Relaxed surfaces of MgCrPt4 (P4/mmm)

Miller indices refer to the conventional cell with roughly a = 3.9 Å, c = 11.5 Å. A slab's termination, or an adsorbate's site, needn't be the most stable one. Unless it was free, the lattice is the bulk crystal's, which may come from another functional.

A (100) slab (8 Cr, 8 Mg and 32 Pt atoms, net moment 0.9 μB), relaxed in RPBE with the first 24 atoms held:
48
Lattice="4.003 0 0 0 11.686 0 0 0 28.3911" pbc="T T F"
Mg 2.002 0 11.178
Pt 0 1.943 11.178
Pt 2.002 3.917 11.178
Pt 0 5.843 11.178
Pt 2.002 7.769 11.178
Pt 0 9.743 11.178
Mg 0 0 13.194
Pt 2.002 1.957 13.188
Cr 0 3.901 13.158
Pt 2.002 5.843 13.193
Cr 0 7.785 13.158
Pt 2.002 9.729 13.188
Mg 2.002 0 15.197
Pt 0 1.979 15.197
Pt 2.002 3.93 15.197
Pt 0 5.843 15.197
Pt 2.002 7.756 15.197
Pt 0 9.707 15.197
Mg 0 0 17.199
Pt 2.002 1.957 17.205
Cr 0 3.901 17.236
Pt 2.002 5.843 17.201
Cr 0 7.785 17.236
Pt 2.002 9.729 17.205
Mg 2.002 0 6.878
Pt 0 2.008 7.263
Pt 2.002 3.927 7.284
Pt 0 5.843 7.326
Pt 2.002 7.759 7.284
Pt 0 9.678 7.263
Mg 0 0 9.086
Pt 2.002 1.892 9.173
Cr 0 3.886 9.173
Pt 2.002 5.843 9.213
Cr 0 7.8 9.173
Pt 2.002 9.794 9.173
Pt 0 1.908 19.201
Pt 2.002 3.895 19.201
Pt 0 5.843 19.188
Pt 2.002 7.791 19.201
Pt 0 9.778 19.201
Mg 2.002 0 19.301
Cr 0 3.908 21.113
Cr 0 7.778 21.113
Pt 2.002 1.949 21.157
Pt 2.002 5.843 21.151
Pt 2.002 9.737 21.157
Mg 0 0 21.601

A (100) slab with O added as an adsorbate (16 Cr, 16 Mg, 1 O and 64 Pt atoms, net moment 0.5 μB), relaxed in RPBE with the first 72 atoms held:
97
Lattice="8.006 0 0 0 11.686 0 0 0 28.3911" pbc="T T F"
Mg 2.002 0 5.628
Mg 6.005 0 5.628
Pt 0 2.008 6.013
Pt 4.003 2.008 6.013
Pt 2.002 3.927 6.034
Pt 6.005 3.927 6.034
Pt 2.002 7.759 6.034
Pt 6.005 7.759 6.034
Pt 0 9.678 6.013
Pt 4.003 9.678 6.013
Pt 0 5.843 6.076
Pt 4.003 5.843 6.076
Mg 0 0 7.836
Mg 4.003 0 7.836
Pt 2.002 1.892 7.923
Pt 6.005 1.892 7.923
Cr 0 3.886 7.923
Cr 4.003 3.886 7.923
Cr 0 7.8 7.923
Cr 4.003 7.8 7.923
Pt 2.002 9.794 7.923
Pt 6.005 9.794 7.923
Pt 2.002 5.843 7.963
Pt 6.005 5.843 7.963
Mg 2.002 0 9.928
Mg 6.005 0 9.928
Pt 0 1.943 9.928
Pt 4.003 1.943 9.928
Pt 2.002 3.917 9.928
Pt 6.005 3.917 9.928
Pt 0 5.843 9.928
Pt 4.003 5.843 9.928
Pt 2.002 7.769 9.928
Pt 6.005 7.769 9.928
Pt 0 9.743 9.928
Pt 4.003 9.743 9.928
Mg 0 0 11.944
Mg 4.003 0 11.944
Pt 2.002 1.957 11.938
Pt 6.005 1.957 11.938
Cr 0 3.901 11.908
Cr 4.003 3.901 11.908
Pt 2.002 5.843 11.943
Pt 6.005 5.843 11.943
Cr 0 7.785 11.908
Cr 4.003 7.785 11.908
Pt 2.002 9.729 11.938
Pt 6.005 9.729 11.938
Mg 2.002 0 13.947
Mg 6.005 0 13.947
Pt 0 1.979 13.947
Pt 4.003 1.979 13.947
Pt 2.002 3.93 13.947
Pt 6.005 3.93 13.947
Pt 0 5.843 13.947
Pt 4.003 5.843 13.947
Pt 2.002 7.756 13.947
Pt 6.005 7.756 13.947
Pt 0 9.707 13.947
Pt 4.003 9.707 13.947
Mg 0 0 15.949
Mg 4.003 0 15.949
Pt 2.002 1.957 15.955
Pt 6.005 1.957 15.955
Cr 0 3.901 15.986
Cr 4.003 3.901 15.986
Pt 2.002 5.843 15.951
Pt 6.005 5.843 15.951
Cr 0 7.785 15.986
Cr 4.003 7.785 15.986
Pt 2.002 9.729 15.955
Pt 6.005 9.729 15.955
Pt 0.005 1.906 17.946
Pt 4.005 1.912 17.945
Pt 6.008 3.896 17.942
Pt 0.007 5.844 17.943
Pt 3.986 5.843 17.934
Mg 2.006 0.007 18.04
Pt 1.998 3.907 17.976
Pt 1.999 7.787 17.953
Pt 6.033 7.78 17.957
Pt 0.005 9.749 17.955
Pt 4.02 9.771 17.953
Mg 6.012 11.677 18.055
Pt 2.01 1.935 19.906
Pt 6.003 1.95 19.901
Cr 4.003 3.901 19.866
Cr 7.993 3.885 19.851
Pt 5.955 5.831 19.888
Cr 4.023 7.787 19.85
Pt 6.04 9.702 19.915
Pt 2.02 9.79 19.877
Pt 2.076 5.794 19.977
Cr 0.023 7.77 19.969
Mg 4.021 0 20.355
Mg 8.004 0.016 20.362
O 0.869 6.998 21.222

A (100) slab with O added as an adsorbate (16 Cr, 16 Mg, 1 O and 64 Pt atoms, net moment 0.2 μB), relaxed in RPBE with the first 72 atoms held:
97
Lattice="8.006 0 0 0 11.686 0 0 0 28.3911" pbc="T T F"
Mg 2.002 0 5.628
Mg 6.005 0 5.628
Pt 0 2.008 6.013
Pt 4.003 2.008 6.013
Pt 2.002 3.927 6.034
Pt 6.005 3.927 6.034
Pt 2.002 7.759 6.034
Pt 6.005 7.759 6.034
Pt 0 9.678 6.013
Pt 4.003 9.678 6.013
Pt 0 5.843 6.076
Pt 4.003 5.843 6.076
Mg 0 0 7.836
Mg 4.003 0 7.836
Pt 2.002 1.892 7.923
Pt 6.005 1.892 7.923
Cr 0 3.886 7.923
Cr 4.003 3.886 7.923
Cr 0 7.8 7.923
Cr 4.003 7.8 7.923
Pt 2.002 9.794 7.923
Pt 6.005 9.794 7.923
Pt 2.002 5.843 7.963
Pt 6.005 5.843 7.963
Mg 2.002 0 9.928
Mg 6.005 0 9.928
Pt 0 1.943 9.928
Pt 4.003 1.943 9.928
Pt 2.002 3.917 9.928
Pt 6.005 3.917 9.928
Pt 0 5.843 9.928
Pt 4.003 5.843 9.928
Pt 2.002 7.769 9.928
Pt 6.005 7.769 9.928
Pt 0 9.743 9.928
Pt 4.003 9.743 9.928
Mg 0 0 11.944
Mg 4.003 0 11.944
Pt 2.002 1.957 11.938
Pt 6.005 1.957 11.938
Cr 0 3.901 11.908
Cr 4.003 3.901 11.908
Pt 2.002 5.843 11.943
Pt 6.005 5.843 11.943
Cr 0 7.785 11.908
Cr 4.003 7.785 11.908
Pt 2.002 9.729 11.938
Pt 6.005 9.729 11.938
Mg 2.002 0 13.947
Mg 6.005 0 13.947
Pt 0 1.979 13.947
Pt 4.003 1.979 13.947
Pt 2.002 3.93 13.947
Pt 6.005 3.93 13.947
Pt 0 5.843 13.947
Pt 4.003 5.843 13.947
Pt 2.002 7.756 13.947
Pt 6.005 7.756 13.947
Pt 0 9.707 13.947
Pt 4.003 9.707 13.947
Mg 0 0 15.949
Mg 4.003 0 15.949
Pt 2.002 1.957 15.955
Pt 6.005 1.957 15.955
Cr 0 3.901 15.986
Cr 4.003 3.901 15.986
Pt 2.002 5.843 15.951
Pt 6.005 5.843 15.951
Cr 0 7.785 15.986
Cr 4.003 7.785 15.986
Pt 2.002 9.729 15.955
Pt 6.005 9.729 15.955
Pt 0 1.892 17.945
Pt 4.003 1.917 17.943
Pt 1.987 3.892 17.937
Pt 6.019 3.892 17.937
Pt 4.003 5.851 17.909
Pt 4.003 9.752 17.92
Mg 2.015 0.005 18.043
Mg 5.991 0.005 18.043
Pt 0 5.857 17.987
Pt 1.966 7.791 17.985
Pt 6.04 7.791 17.985
Pt 0 9.777 17.995
Pt 2.001 1.956 19.9
Pt 6.005 1.956 19.9
Cr 0 3.891 19.867
Cr 4.003 3.897 19.858
Pt 2.053 5.802 19.89
Pt 5.953 5.802 19.89
Cr 0 7.805 19.936
Cr 4.003 7.76 19.856
Pt 2.068 9.778 19.893
Pt 5.938 9.778 19.893
Mg 0 0.022 20.322
Mg 4.003 0.052 20.382
O 0 7.839 21.525

A (100) slab with CO added as an adsorbate (1 C, 16 Cr, 16 Mg, 1 O and 64 Pt atoms, net moment 2 μB), relaxed in RPBE with the first 72 atoms held:
98
Lattice="8.006 0 0 0 11.686 0 0 0 28.3911" pbc="T T F"
Mg 2.002 0 5.628
Mg 6.005 0 5.628
Pt 0 2.008 6.013
Pt 4.003 2.008 6.013
Pt 2.002 3.927 6.034
Pt 6.005 3.927 6.034
Pt 2.002 7.759 6.034
Pt 6.005 7.759 6.034
Pt 0 9.678 6.013
Pt 4.003 9.678 6.013
Pt 0 5.843 6.076
Pt 4.003 5.843 6.076
Mg 0 0 7.836
Mg 4.003 0 7.836
Pt 2.002 1.892 7.923
Pt 6.005 1.892 7.923
Cr 0 3.886 7.923
Cr 4.003 3.886 7.923
Cr 0 7.8 7.923
Cr 4.003 7.8 7.923
Pt 2.002 9.794 7.923
Pt 6.005 9.794 7.923
Pt 2.002 5.843 7.963
Pt 6.005 5.843 7.963
Mg 2.002 0 9.928
Mg 6.005 0 9.928
Pt 0 1.943 9.928
Pt 4.003 1.943 9.928
Pt 2.002 3.917 9.928
Pt 6.005 3.917 9.928
Pt 0 5.843 9.928
Pt 4.003 5.843 9.928
Pt 2.002 7.769 9.928
Pt 6.005 7.769 9.928
Pt 0 9.743 9.928
Pt 4.003 9.743 9.928
Mg 0 0 11.944
Mg 4.003 0 11.944
Pt 2.002 1.957 11.938
Pt 6.005 1.957 11.938
Cr 0 3.901 11.908
Cr 4.003 3.901 11.908
Pt 2.002 5.843 11.943
Pt 6.005 5.843 11.943
Cr 0 7.785 11.908
Cr 4.003 7.785 11.908
Pt 2.002 9.729 11.938
Pt 6.005 9.729 11.938
Mg 2.002 0 13.947
Mg 6.005 0 13.947
Pt 0 1.979 13.947
Pt 4.003 1.979 13.947
Pt 2.002 3.93 13.947
Pt 6.005 3.93 13.947
Pt 0 5.843 13.947
Pt 4.003 5.843 13.947
Pt 2.002 7.756 13.947
Pt 6.005 7.756 13.947
Pt 0 9.707 13.947
Pt 4.003 9.707 13.947
Mg 0 0 15.949
Mg 4.003 0 15.949
Pt 2.002 1.957 15.955
Pt 6.005 1.957 15.955
Cr 0 3.901 15.986
Cr 4.003 3.901 15.986
Pt 2.002 5.843 15.951
Pt 6.005 5.843 15.951
Cr 0 7.785 15.986
Cr 4.003 7.785 15.986
Pt 2.002 9.729 15.955
Pt 6.005 9.729 15.955
Pt 0.006 1.92 17.941
Pt 3.997 1.92 17.941
Pt 6.005 3.906 17.944
Pt 6.005 7.78 17.944
Pt 0.006 9.766 17.941
Pt 3.997 9.766 17.941
Mg 2.002 0 18.043
Mg 6.005 0 18.044
Pt 2.002 3.921 17.99
Pt 0.02 5.843 17.965
Pt 3.983 5.843 17.965
Pt 2.002 7.764 17.991
Pt 2.002 1.928 19.897
Pt 6.005 1.938 19.898
Cr 4.034 3.882 19.854
Cr 7.975 3.882 19.854
Pt 6.005 5.843 19.906
Cr 4.035 7.804 19.855
Cr 7.974 7.804 19.855
Pt 6.005 9.749 19.898
Pt 2.002 9.759 19.898
Pt 2.002 5.845 20.106
Mg 0.002 0 20.362
Mg 4.001 0 20.362
C 2.002 5.836 21.952
O 2.002 5.83 23.117

A (100) slab (16 Cr, 16 Mg and 64 Pt atoms, net moment 1.8 μB), relaxed in RPBE with the first 72 atoms held:
96
Lattice="8.006 0 0 0 11.686 0 0 0 28.3911" pbc="T T F"
Mg 2.002 0 5.628
Mg 6.005 0 5.628
Pt 0 2.008 6.013
Pt 4.003 2.008 6.013
Pt 2.002 3.927 6.034
Pt 6.005 3.927 6.034
Pt 2.002 7.759 6.034
Pt 6.005 7.759 6.034
Pt 0 9.678 6.013
Pt 4.003 9.678 6.013
Pt 0 5.843 6.076
Pt 4.003 5.843 6.076
Mg 0 0 7.836
Mg 4.003 0 7.836
Pt 2.002 1.892 7.923
Pt 6.005 1.892 7.923
Cr 0 3.886 7.923
Cr 4.003 3.886 7.923
Cr 0 7.8 7.923
Cr 4.003 7.8 7.923
Pt 2.002 9.794 7.923
Pt 6.005 9.794 7.923
Pt 2.002 5.843 7.963
Pt 6.005 5.843 7.963
Mg 2.002 0 9.928
Mg 6.005 0 9.928
Pt 0 1.943 9.928
Pt 4.003 1.943 9.928
Pt 2.002 3.917 9.928
Pt 6.005 3.917 9.928
Pt 0 5.843 9.928
Pt 4.003 5.843 9.928
Pt 2.002 7.769 9.928
Pt 6.005 7.769 9.928
Pt 0 9.743 9.928
Pt 4.003 9.743 9.928
Mg 0 0 11.944
Mg 4.003 0 11.944
Pt 2.002 1.957 11.938
Pt 6.005 1.957 11.938
Cr 0 3.901 11.908
Cr 4.003 3.901 11.908
Pt 2.002 5.843 11.943
Pt 6.005 5.843 11.943
Cr 0 7.785 11.908
Cr 4.003 7.785 11.908
Pt 2.002 9.729 11.938
Pt 6.005 9.729 11.938
Mg 2.002 0 13.947
Mg 6.005 0 13.947
Pt 0 1.979 13.947
Pt 4.003 1.979 13.947
Pt 2.002 3.93 13.947
Pt 6.005 3.93 13.947
Pt 0 5.843 13.947
Pt 4.003 5.843 13.947
Pt 2.002 7.756 13.947
Pt 6.005 7.756 13.947
Pt 0 9.707 13.947
Pt 4.003 9.707 13.947
Mg 0 0 15.949
Mg 4.003 0 15.949
Pt 2.002 1.957 15.955
Pt 6.005 1.957 15.955
Cr 0 3.901 15.986
Cr 4.003 3.901 15.986
Pt 2.002 5.843 15.951
Pt 6.005 5.843 15.951
Cr 0 7.785 15.986
Cr 4.003 7.785 15.986
Pt 2.002 9.729 15.955
Pt 6.005 9.729 15.955
Pt 2.002 3.893 17.948
Pt 0 5.843 17.935
Pt 4.003 5.843 17.935
Pt 2.002 7.792 17.949
Pt 0 1.907 17.953
Pt 4.003 1.907 17.953
Pt 6.005 3.895 17.95
Pt 6.005 7.791 17.95
Pt 0 9.779 17.953
Pt 4.003 9.779 17.953
Mg 2.002 0 18.053
Mg 6.005 0 18.054
Pt 2.002 1.95 19.908
Pt 6.005 1.952 19.91
Cr -0.001 3.908 19.866
Cr 4.004 3.908 19.866
Pt 2.002 5.845 19.893
Pt 6.005 5.843 19.897
Cr 4.004 7.778 19.866
Cr 8.005 7.778 19.866
Pt 2.002 9.736 19.908
Pt 6.005 9.735 19.91
Mg 0 0 20.353
Mg 4.003 0 20.353
